Relaxed structures: Fm-3m K2Te(111) on P63/mmc MoSe2(0001)

1 cell of K2Te(111) on 3 of MoSe2(0001), with [1-10] along [1-100]; the film is strained by −0.3% and −0.3% in the plane and +0.3% along its normal. The learned potential PET-MAD placed the film on the substrate, for up to three pairs of terminations. DFT then relaxed up to 6 Å on each side of the interface, with the rest of the substrate held and the rest of the film rigid, and the same atoms of each slab alone.

The interface (8 K, 12 Mo, 24 Se and 4 Te atoms), relaxed in r2SCAN+rVV10:
48
Lattice="0 5.733 0 -4.9649 -2.8665 0 0 0 56" pbc="T T F"
Se -4.96 0.955 6.848
Se -1.65 0.955 6.848
Se -3.305 3.822 6.848
Mo -4.962 -0.956 8.503
Mo -3.307 1.91 8.503
Mo -1.652 4.777 8.503
Se -4.963 0.954 10.152
Se -1.653 0.954 10.152
Se -3.308 3.821 10.152
Se -1.655 -0.956 13.437
Se -3.31 1.911 13.437
Se 0 1.911 13.437
Mo -3.31 -1.911 15.096
Mo -1.655 0.955 15.096
Mo 0 3.822 15.096
Se -1.655 -0.956 16.755
Se -3.31 1.911 16.755
Se 0 1.911 16.755
Se -3.31 -1.911 20
Se -1.655 0.955 20
Se 0 3.822 20
Mo -1.655 -0.956 21.659
Mo -3.31 1.911 21.659
Mo 0 1.911 21.659
Se -3.31 -1.911 23.318
Se -1.655 0.955 23.318
Se 0 3.822 23.318
Se -1.661 -0.954 26.551
Se -3.317 1.913 26.552
Se -0.006 1.912 26.552
Mo -3.315 -1.908 28.207
Mo -1.664 0.957 28.207
Mo -0.007 3.823 28.207
Se -1.658 -0.956 29.866
Se -3.316 1.918 29.864
Se -0.011 1.91 29.863
K -3.362 0.038 32.759
Te -1.709 2.905 33.828
K -0.054 0.04 35.021
K -1.716 2.912 37.364
Te -0.06 0.045 38.542
K -3.37 0.045 39.719
K -0.06 0.045 42.074
Te -3.37 0.045 43.251
K -1.716 2.912 44.428
K -3.361 0.054 46.767
Te -1.715 2.913 47.98
K -0.06 0.047 49.096

The strained slab of Fm-3m K2Te(111) alone (8 K and 4 Te atoms), relaxed in r2SCAN+rVV10:
12
Lattice="0 5.733 0 -4.9649 -2.8665 0 0 0 30.24" pbc="T T F"
K -3.377 0.047 6.938
Te -1.721 2.913 8.033
K -0.062 0.04 9.245
K -1.726 2.921 11.571
Te -0.071 0.054 12.748
K -3.381 0.054 13.925
K -0.071 0.054 16.28
Te -3.381 0.054 17.457
K -1.726 2.921 18.634
K -3.371 0.063 20.973
Te -1.725 2.922 22.186
K -0.071 0.056 23.303
